Relaxed structures: amorphous Sc0.7Nb0.3O1.8 on 4H-SiC

The learned potential PET-MAD made the insulator by melting and quenching. DFT then relaxed each cell, the stacks only partly.

A periodic stack with two interfaces, and hydrogen caps where the channel is cut (C120H24Nb10O73Sc24Si120), relaxed in r2SCAN:
371
Lattice="9.2284 5.328 0 -9.2284 5.328 0 0 0 43.8189" pbc="T T T"
Si -4.639 2.689 0.037
Si -1.573 2.681 0.024
Si -3.096 5.346 0.009
Si -6.188 5.357 -0.004
Si 6.147 5.36 0.023
C -0.016 1.795 0.607
C 3.057 1.807 0.599
C -7.713 4.456 0.613
C -4.64 4.467 0.618
C -1.552 4.461 0.618
C 1.522 4.466 0.596
C 4.592 4.462 0.567
C 7.67 4.452 0.625
C -3.097 7.125 0.614
C -0.008 7.119 0.593
C 3.065 7.118 0.642
C -3.104 1.797 0.66
Si -3.081 1.779 2.53
Si -0.001 1.778 2.504
Si 3.074 1.781 2.502
Si -4.619 4.444 2.514
Si -1.538 4.444 2.509
Si 1.535 4.444 2.5
Si 4.609 4.442 2.496
Si 7.689 4.44 2.514
Si -3.081 7.108 2.508
Si 0.001 7.104 2.499
Si 3.074 7.103 2.52
Si 1.534 9.769 2.507
C -1.538 0.888 3.142
C 1.538 0.888 3.142
C -6.152 3.552 3.142
C -3.076 3.552 3.142
C 0 3.552 3.142
C 3.076 3.552 3.142
C 6.152 3.552 3.142
C -4.614 6.216 3.142
C -1.538 6.216 3.142
C 1.538 6.216 3.142
C 4.614 6.216 3.142
C 0 8.88 3.142
Si -1.538 0.888 5.036
Si 1.538 0.888 5.036
Si -6.152 3.552 5.036
Si -3.076 3.552 5.036
Si 0 3.552 5.036
Si 3.076 3.552 5.036
Si 6.152 3.552 5.036
Si -4.614 6.216 5.036
Si -1.538 6.216 5.036
Si 1.538 6.216 5.036
Si 4.614 6.216 5.036
Si 0 8.88 5.036
C -3.076 1.776 5.666
C 0 1.776 5.666
C 3.076 1.776 5.666
C -7.69 4.44 5.666
C -4.614 4.44 5.666
C -1.538 4.44 5.666
C 1.538 4.44 5.666
C 4.614 4.44 5.666
C 7.69 4.44 5.666
C -3.076 7.104 5.666
C 0 7.104 5.666
C 3.076 7.104 5.666
Si -3.076 1.776 7.554
Si 0 1.776 7.554
Si 3.076 1.776 7.554
Si -7.69 4.44 7.554
Si -4.614 4.44 7.554
Si -1.538 4.44 7.554
Si 1.538 4.44 7.554
Si 4.614 4.44 7.554
Si 7.69 4.44 7.554
Si -3.076 7.104 7.554
Si 0 7.104 7.554
Si 3.076 7.104 7.554
C 0 0 8.178
C -4.614 2.664 8.178
C -1.538 2.664 8.178
C 1.538 2.664 8.178
C 4.614 2.664 8.178
C -6.152 5.328 8.178
C -3.076 5.328 8.178
C 0 5.328 8.178
C 3.076 5.328 8.178
C 6.152 5.328 8.178
C -1.538 7.992 8.178
C 1.538 7.992 8.178
Si 0 0 10.071
Si -4.614 2.664 10.071
Si -1.538 2.664 10.071
Si 1.538 2.664 10.071
Si 4.614 2.664 10.071
Si -6.152 5.328 10.071
Si -3.076 5.328 10.071
Si 0 5.328 10.071
Si 3.076 5.328 10.071
Si 6.152 5.328 10.071
Si -1.538 7.992 10.071
Si 1.538 7.992 10.071
C -3.076 1.776 10.702
C 0 1.776 10.702
C 3.076 1.776 10.702
C -7.69 4.44 10.702
C -4.614 4.44 10.702
C -1.538 4.44 10.702
C 1.538 4.44 10.702
C 4.614 4.44 10.702
C 7.69 4.44 10.702
C -3.076 7.104 10.702
C 0 7.104 10.702
C 3.076 7.104 10.702
H -3.076 1.776 11.772
H 0 1.776 11.772
H 3.076 1.776 11.772
H -7.69 4.44 11.772
H -4.614 4.44 11.772
H -1.538 4.44 11.772
H 1.538 4.44 11.772
H 4.614 4.44 11.772
H 7.69 4.44 11.772
H -3.076 7.104 11.772
H 0 7.104 11.772
H 3.076 7.104 11.772
H -3.076 1.776 15.632
H 0 1.776 15.632
H 3.076 1.776 15.632
H -7.69 4.44 15.632
H -4.614 4.44 15.632
H -1.538 4.44 15.632
H 1.538 4.44 15.632
H 4.614 4.44 15.632
H 7.69 4.44 15.632
H -3.076 7.104 15.632
H 0 7.104 15.632
H 3.076 7.104 15.632
C -3.076 1.776 16.702
C 0 1.776 16.702
C 3.076 1.776 16.702
C -7.69 4.44 16.702
C -4.614 4.44 16.702
C -1.538 4.44 16.702
C 1.538 4.44 16.702
C 4.614 4.44 16.702
C 7.69 4.44 16.702
C -3.076 7.104 16.702
C 0 7.104 16.702
C 3.076 7.104 16.702
Si 0 0 17.333
Si -4.614 2.664 17.333
Si -1.538 2.664 17.333
Si 1.538 2.664 17.333
Si 4.614 2.664 17.333
Si -6.152 5.328 17.333
Si -3.076 5.328 17.333
Si 0 5.328 17.333
Si 3.076 5.328 17.333
Si 6.152 5.328 17.333
Si -1.538 7.992 17.333
Si 1.538 7.992 17.333
C 0 0 19.227
C -4.614 2.664 19.227
C -1.538 2.664 19.227
C 1.538 2.664 19.227
C 4.614 2.664 19.227
C -6.152 5.328 19.227
C -3.076 5.328 19.227
C 0 5.328 19.227
C 3.076 5.328 19.227
C 6.152 5.328 19.227
C -1.538 7.992 19.227
C 1.538 7.992 19.227
Si -3.076 1.776 19.85
Si 0 1.776 19.85
Si 3.076 1.776 19.85
Si -7.69 4.44 19.85
Si -4.614 4.44 19.85
Si -1.538 4.44 19.85
Si 1.538 4.44 19.85
Si 4.614 4.44 19.85
Si 7.69 4.44 19.85
Si -3.076 7.104 19.85
Si 0 7.104 19.85
Si 3.076 7.104 19.85
C -3.076 1.776 21.738
C 0 1.776 21.738
C 3.076 1.776 21.738
C -7.69 4.44 21.738
C -4.614 4.44 21.738
C -1.538 4.44 21.738
C 1.538 4.44 21.738
C 4.614 4.44 21.738
C 7.69 4.44 21.738
C -3.076 7.104 21.738
C 0 7.104 21.738
C 3.076 7.104 21.738
Si -1.538 0.888 22.369
Si 1.538 0.888 22.369
Si -6.152 3.552 22.369
Si -3.076 3.552 22.369
Si 0 3.552 22.369
Si 3.076 3.552 22.369
Si 6.152 3.552 22.369
Si -4.614 6.216 22.369
Si -1.538 6.216 22.369
Si 1.538 6.216 22.369
Si 4.614 6.216 22.369
Si 0 8.88 22.369
C -1.538 0.888 24.262
C 1.538 0.888 24.262
C -6.152 3.552 24.262
C -3.076 3.552 24.262
C 0 3.552 24.262
C 3.076 3.552 24.262
C 6.152 3.552 24.262
C -4.614 6.216 24.262
C -1.538 6.216 24.262
C 1.538 6.216 24.262
C 4.614 6.216 24.262
C 0 8.88 24.262
Si 0.004 1.773 24.881
Si -4.603 4.431 24.896
Si -1.539 4.439 24.883
Si 1.549 4.431 24.903
Si 4.612 4.436 24.906
Si -6.149 7.1 24.9
Si -3.076 7.104 24.912
Si -0.001 7.102 24.896
Si 3.08 7.097 24.912
Si 6.151 7.098 24.891
Si -1.537 9.764 24.893
Si 1.544 9.76 24.891
C 0.014 1.756 26.757
C -4.566 4.407 26.795
C -1.528 4.424 26.761
C 1.572 4.403 26.817
C 4.619 4.418 26.8
C -6.131 7.07 26.798
C -3.068 7.099 26.82
C 0.004 7.086 26.787
C 3.091 7.081 26.822
C 6.159 7.073 26.775
C 1.567 9.739 26.782
C -1.521 9.752 26.787
Si -1.535 2.635 27.374
Si 1.556 2.599 27.411
Si -9.198 5.311 27.36
Si -6.103 5.282 27.371
Si -3.035 5.323 27.424
Si 0.012 5.298 27.351
Si 6.158 5.299 27.4
Si -1.524 7.983 27.433
Si 1.542 7.964 27.446
Si 4.643 7.952 27.433
Si 3.108 5.307 27.466
Si -4.61 7.978 27.483
O -1.486 2.672 28.989
O -6.006 5.183 29.02
O 0.047 5.22 29.001
O -9.138 5.303 29.007
O 6.149 5.276 29.041
O 1.52 2.492 29.098
O 4.529 2.691 29.104
O -3.014 5.35 29.092
O 1.489 7.876 29.068
O 4.706 7.932 29.101
O -1.537 8.059 29.087
O 3.13 5.319 29.162
Sc -0.065 3.454 30.022
Sc -4.456 4.369 30.205
Sc 7.789 4.611 30.232
Sc -7.515 5.665 30.297
Sc 1.392 6.306 30.25
Sc 3.291 3.481 30.472
Sc 4.907 6.249 30.467
Sc -2.211 6.774 30.574
O 1.443 4.344 31.19
O 6.89 6.208 31.189
O 2.846 1.685 31.39
O -6.155 4.435 31.508
O -0.438 6.25 31.467
O 2.949 6.937 31.5
O -3.806 5.831 31.605
O -2.261 8.576 31.569
O 0.214 10.46 31.584
O 4.621 4.467 31.699
O -3.941 2.703 31.854
O -1.014 3.289 31.93
Nb -2.301 2.067 32.643
Sc 0.163 4.83 32.675
Nb -5.418 6.092 32.822
Nb 3.134 8.27 32.821
Nb 5.987 3.699 33.202
Sc -8.742 5.068 33.481
O 6.662 5.509 33.548
O 1.47 8.492 33.57
O -4.778 7.686 33.661
O -5.01 4.354 33.798
O -7.043 5.97 33.764
O 1.787 5.07 33.897
O -0.372 1.562 34.092
O -1.968 7.955 34.085
O -2.905 2.575 34.433
O 3.682 7.108 34.379
O -0.749 4.494 34.629
O 5.295 4.21 35.08
Sc 5.391 6.188 35.235
Nb 2.17 6.149 35.279
Nb -0.086 2.876 35.409
Sc -1.561 6.444 35.392
Sc 3.772 3.117 35.634
Sc -4.032 3.877 35.649
O -3.428 5.769 35.59
O 1.686 2.995 36.023
O 0.513 6.406 36.102
O 3.22 5.112 36.302
O 4.999 7.34 36.731
O -0.893 2.513 36.96
O -7.769 5.926 37.299
O -1.774 6.857 37.313
O -5.076 7.604 37.372
O -5.365 4.466 37.451
O -2.874 4.101 37.641
Sc -3.607 6.073 37.627
O 1.365 8.285 37.741
Sc 2.212 2.273 38.181
Sc 0.029 6.792 38.275
Sc -4.416 2.923 38.44
Nb -7.219 4.549 38.361
Sc -1.342 3.262 38.838
O -0.566 5.025 39.475
O 0.679 2.652 39.559
O -6.306 6.208 39.607
O -1.778 1.289 39.718
O 3.112 3.646 39.679
O 0.636 10.132 39.748
O 1.756 6.228 39.755
O -3.631 6.44 39.819
O -0.785 7.706 39.804
O -5.982 3.485 39.878
O 6.091 3.932 39.934
O 4.595 6.621 39.996
O -3.173 3.513 40.086
Nb 4.712 2.853 40.239
Sc 1.222 4.305 40.67
Sc -1.102 9.438 40.681
Sc 1.339 0.999 40.939
Sc -4.697 4.88 40.908
Sc -1.557 6.218 40.929
Nb 2.885 7.109 40.884
Nb -2.97 1.723 41.01
O 1.477 2.741 42.143
O 4.583 2.697 42.116
O -0.06 5.317 42.123
O 2.943 5.493 42.12
O -1.72 2.625 42.217
O -4.669 2.698 42.193
O 9.174 5.321 42.171
O -6.225 5.418 42.168
O -3.123 5.386 42.188
O 6.222 5.487 42.195
O -1.568 7.989 42.175
O 1.701 7.954 42.17
Si 1.512 2.7 43.79
Si 4.598 2.681 43.789
Si -0.02 5.341 43.777
Si 9.196 5.34 43.809
Si 3.045 5.367 43.783
Si -1.556 8.01 43.813
Si 1.541 8.01 43.814

A periodic stack with two interfaces, and hydrogen caps where the channel is cut (C120H24Nb10O73Sc24Si120), relaxed in r2SCAN:
371
Lattice="9.2284 5.328 0 -9.2284 5.328 0 0 0 45.9916" pbc="T T T"
Si -1.552 2.632 0.045
Si 1.524 2.636 0.018
Si -3.086 5.343 0.018
Si 6.161 5.31 0.011
Si 4.623 7.971 0.013
Si -1.543 7.995 0.065
Si 1.579 8.001 0.056
C -0.006 1.761 0.638
C -7.673 4.448 0.618
C -4.604 4.426 0.629
C -1.547 4.433 0.6
C 1.524 4.426 0.603
C 4.613 4.441 0.607
C -6.133 7.102 0.592
C -3.079 7.112 0.646
C 0.013 7.086 0.594
C 3.088 7.075 0.618
C 6.147 7.081 0.644
C -1.513 9.775 0.611
Si -0.001 1.769 2.512
Si -7.687 4.446 2.506
Si -4.614 4.437 2.513
Si -1.537 4.439 2.507
Si 1.534 4.439 2.498
Si 4.612 4.439 2.498
Si 7.697 4.446 2.505
Si -6.145 7.103 2.497
Si -3.082 7.108 2.521
Si 0.004 7.096 2.509
Si 3.081 7.094 2.507
Si 6.15 7.097 2.522
C -1.538 0.888 3.142
C 1.538 0.888 3.142
C -6.152 3.552 3.142
C -3.076 3.552 3.142
C 0 3.552 3.142
C 3.076 3.552 3.142
C 6.152 3.552 3.142
C -4.614 6.216 3.142
C -1.538 6.216 3.142
C 1.538 6.216 3.142
C 4.614 6.216 3.142
C 0 8.88 3.142
Si -1.538 0.888 5.036
Si 1.538 0.888 5.036
Si -6.152 3.552 5.036
Si -3.076 3.552 5.036
Si 0 3.552 5.036
Si 3.076 3.552 5.036
Si 6.152 3.552 5.036
Si -4.614 6.216 5.036
Si -1.538 6.216 5.036
Si 1.538 6.216 5.036
Si 4.614 6.216 5.036
Si 0 8.88 5.036
C -3.076 1.776 5.666
C 0 1.776 5.666
C 3.076 1.776 5.666
C -7.69 4.44 5.666
C -4.614 4.44 5.666
C -1.538 4.44 5.666
C 1.538 4.44 5.666
C 4.614 4.44 5.666
C 7.69 4.44 5.666
C -3.076 7.104 5.666
C 0 7.104 5.666
C 3.076 7.104 5.666
Si -3.076 1.776 7.554
Si 0 1.776 7.554
Si 3.076 1.776 7.554
Si -7.69 4.44 7.554
Si -4.614 4.44 7.554
Si -1.538 4.44 7.554
Si 1.538 4.44 7.554
Si 4.614 4.44 7.554
Si 7.69 4.44 7.554
Si -3.076 7.104 7.554
Si 0 7.104 7.554
Si 3.076 7.104 7.554
C 0 0 8.178
C -4.614 2.664 8.178
C -1.538 2.664 8.178
C 1.538 2.664 8.178
C 4.614 2.664 8.178
C -6.152 5.328 8.178
C -3.076 5.328 8.178
C 0 5.328 8.178
C 3.076 5.328 8.178
C 6.152 5.328 8.178
C -1.538 7.992 8.178
C 1.538 7.992 8.178
Si 0 0 10.071
Si -4.614 2.664 10.071
Si -1.538 2.664 10.071
Si 1.538 2.664 10.071
Si 4.614 2.664 10.071
Si -6.152 5.328 10.071
Si -3.076 5.328 10.071
Si 0 5.328 10.071
Si 3.076 5.328 10.071
Si 6.152 5.328 10.071
Si -1.538 7.992 10.071
Si 1.538 7.992 10.071
C -3.076 1.776 10.702
C 0 1.776 10.702
C 3.076 1.776 10.702
C -7.69 4.44 10.702
C -4.614 4.44 10.702
C -1.538 4.44 10.702
C 1.538 4.44 10.702
C 4.614 4.44 10.702
C 7.69 4.44 10.702
C -3.076 7.104 10.702
C 0 7.104 10.702
C 3.076 7.104 10.702
H -3.076 1.776 11.772
H 0 1.776 11.772
H 3.076 1.776 11.772
H -7.69 4.44 11.772
H -4.614 4.44 11.772
H -1.538 4.44 11.772
H 1.538 4.44 11.772
H 4.614 4.44 11.772
H 7.69 4.44 11.772
H -3.076 7.104 11.772
H 0 7.104 11.772
H 3.076 7.104 11.772
H -3.076 1.776 15.632
H 0 1.776 15.632
H 3.076 1.776 15.632
H -7.69 4.44 15.632
H -4.614 4.44 15.632
H -1.538 4.44 15.632
H 1.538 4.44 15.632
H 4.614 4.44 15.632
H 7.69 4.44 15.632
H -3.076 7.104 15.632
H 0 7.104 15.632
H 3.076 7.104 15.632
C -3.076 1.776 16.702
C 0 1.776 16.702
C 3.076 1.776 16.702
C -7.69 4.44 16.702
C -4.614 4.44 16.702
C -1.538 4.44 16.702
C 1.538 4.44 16.702
C 4.614 4.44 16.702
C 7.69 4.44 16.702
C -3.076 7.104 16.702
C 0 7.104 16.702
C 3.076 7.104 16.702
Si 0 0 17.333
Si -4.614 2.664 17.333
Si -1.538 2.664 17.333
Si 1.538 2.664 17.333
Si 4.614 2.664 17.333
Si -6.152 5.328 17.333
Si -3.076 5.328 17.333
Si 0 5.328 17.333
Si 3.076 5.328 17.333
Si 6.152 5.328 17.333
Si -1.538 7.992 17.333
Si 1.538 7.992 17.333
C 0 0 19.227
C -4.614 2.664 19.227
C -1.538 2.664 19.227
C 1.538 2.664 19.227
C 4.614 2.664 19.227
C -6.152 5.328 19.227
C -3.076 5.328 19.227
C 0 5.328 19.227
C 3.076 5.328 19.227
C 6.152 5.328 19.227
C -1.538 7.992 19.227
C 1.538 7.992 19.227
Si -3.076 1.776 19.85
Si 0 1.776 19.85
Si 3.076 1.776 19.85
Si -7.69 4.44 19.85
Si -4.614 4.44 19.85
Si -1.538 4.44 19.85
Si 1.538 4.44 19.85
Si 4.614 4.44 19.85
Si 7.69 4.44 19.85
Si -3.076 7.104 19.85
Si 0 7.104 19.85
Si 3.076 7.104 19.85
C -3.076 1.776 21.738
C 0 1.776 21.738
C 3.076 1.776 21.738
C -7.69 4.44 21.738
C -4.614 4.44 21.738
C -1.538 4.44 21.738
C 1.538 4.44 21.738
C 4.614 4.44 21.738
C 7.69 4.44 21.738
C -3.076 7.104 21.738
C 0 7.104 21.738
C 3.076 7.104 21.738
Si -1.538 0.888 22.369
Si 1.538 0.888 22.369
Si -6.152 3.552 22.369
Si -3.076 3.552 22.369
Si 0 3.552 22.369
Si 3.076 3.552 22.369
Si 6.152 3.552 22.369
Si -4.614 6.216 22.369
Si -1.538 6.216 22.369
Si 1.538 6.216 22.369
Si 4.614 6.216 22.369
Si 0 8.88 22.369
C -1.538 0.888 24.262
C 1.538 0.888 24.262
C -6.152 3.552 24.262
C -3.076 3.552 24.262
C 0 3.552 24.262
C 3.076 3.552 24.262
C 6.152 3.552 24.262
C -4.614 6.216 24.262
C -1.538 6.216 24.262
C 1.538 6.216 24.262
C 4.614 6.216 24.262
C 0 8.88 24.262
Si -3.079 1.777 24.908
Si -0.001 1.781 24.879
Si -7.69 4.44 24.893
Si -4.62 4.446 24.902
Si -1.543 4.443 24.902
Si 1.54 4.445 24.889
Si 4.622 4.44 24.88
Si 7.682 4.434 24.88
Si -6.151 7.098 24.9
Si -3.076 7.098 24.895
Si 0.004 7.104 24.886
Si 3.076 7.103 24.901
C 4.633 4.441 26.749
C -3.082 1.788 26.827
C -0.001 1.794 26.767
C -7.705 4.449 26.797
C 7.668 4.43 26.753
C -4.641 4.457 26.797
C -1.551 4.45 26.818
C 1.544 4.454 26.793
C -6.154 7.101 26.805
C -3.079 7.089 26.78
C 0.011 7.107 26.768
C 3.077 7.106 26.81
Si 9.183 5.334 27.329
Si -4.626 2.699 27.448
Si -1.532 2.669 27.412
Si 1.545 2.678 27.366
Si -3.119 5.335 27.436
Si 0.004 5.345 27.4
Si 3.117 5.307 27.389
Si 6.158 5.321 27.413
Si -4.597 7.996 27.395
Si -1.544 7.978 27.41
Si 1.531 8.001 27.397
Si -6.177 5.333 27.468
O 4.686 2.742 28.999
O 1.561 2.762 29.019
O 3.294 5.271 29.033
O 9.056 5.39 28.951
O -1.464 7.899 29.008
O -1.494 2.685 29.086
O -4.73 2.8 29.083
O -3.193 5.211 29.107
O -6.268 5.264 29.133
O 6.189 5.326 29.087
O -0.047 5.378 29.058
O 1.535 8.026 29.089
Sc -1.621 4.502 30.1
Sc 4.83 4.234 30.217
Sc 3.214 6.964 30.194
Sc -0.088 7.146 30.208
Sc -1.549 0.971 30.283
Sc 1.137 9.961 30.261
Sc -4.796 4.631 30.575
Nb 1.73 2.576 30.861
O 0.493 1.223 31.164
O 3.541 2.486 31.343
O -0.312 8.905 31.272
O -2.677 3.672 31.536
O 3.983 5.523 31.52
O -1.313 6.172 31.607
O 1.658 6.95 31.552
O 4.022 8.267 31.605
O 1.096 4.045 31.721
O -6.778 4.697 31.713
O 6.653 6.109 31.867
O -4.219 5.734 32.325
Sc 2.388 5.491 32.727
Sc 5.395 7.33 32.705
Sc -1.269 7.966 32.774
O -3.363 8.416 32.933
Sc -2.305 4.901 33.064
Nb 2.378 8.605 33.061
Nb -4.812 7.318 33.23
O 3.369 7.085 33.687
O 2.772 2.793 33.804
O 0.591 8.194 33.802
O -0.989 3.477 33.953
O -3.48 3.463 34.277
O -1.558 6.609 34.34
O -6.326 4.405 34.39
O 1.265 5.256 34.423
Sc 0.935 3.374 34.562
O -4.385 6.531 34.965
Sc 0.411 6.811 35.31
Sc -4.701 4.505 35.551
Nb -1.828 3.234 35.752
Sc -2.623 6.92 36.029
O -2.366 1.607 36.333
O -0.04 3.27 36.286
O -2.703 4.83 36.383
O 1.786 7.341 36.6
O 4.272 5.929 36.789
O -2.615 8.83 36.83
O -0.817 7.057 36.966
O -5.117 3.516 37.203
Sc 6.078 5.383 37.575
Nb 3.301 7.226 37.577
Nb -1.241 8.427 38.315
O 7.808 4.967 38.668
O 5.007 4.284 39.098
O 0.474 8.46 39.245
O 5.834 6.674 39.34
O 3.08 6.554 39.39
O -5.254 6.894 39.368
O -2.427 7.616 39.423
Nb -4.295 8.025 40.216
Nb 4.491 5.835 40.443
Sc -1.633 1.014 40.477
Nb 0.619 8.996 41.078
O 0.058 0.216 41.19
O 3.928 4.133 41.342
O 6.348 5.301 41.651
O -1.811 2.499 41.814
O 4.336 6.997 41.911
O -3.453 7.327 41.932
O 1.431 7.409 41.903
O 1.032 3.087 42.047
O -7.13 4.479 41.962
O -0.905 8.473 42.046
O -4.519 4.437 42.18
O -6.024 6.971 42.352
Sc 1.339 0.898 42.838
Sc 3.157 8.384 42.934
Sc -0.52 3.53 43.017
Sc 2.787 3.57 43.041
Nb -4.512 5.993 43.034
Sc 6.092 6.986 43.137
Sc -2.72 8.983 43.07
Sc 0.101 7.185 43.417
O 4.711 2.735 44.284
O 2.993 5.15 44.296
O -6.037 5.287 44.323
O -0.104 5.298 44.253
O 6.205 5.287 44.342
O -9.071 5.401 44.286
O -1.647 2.572 44.399
O 1.458 2.588 44.378
O -3.19 5.468 44.377
O 4.644 7.913 44.364
O -1.536 7.992 44.411
O 1.626 7.996 44.401
Si -9.196 5.337 45.904
Si -0.011 5.292 45.95
Si 3.064 5.294 45.913
Si 4.634 2.684 45.95
Si -6.127 5.316 45.98
